Relaxed crystal structures

GaTe (Fm-3m), relaxed in r2SCAN+rVV10:
{"group": "Fm-3m", "cell": {"a": 5.826}, "sites": [["Ga", "4a", 0, 0, 0], ["Te", "4b", 0.5, 0.5, 0.5]]}
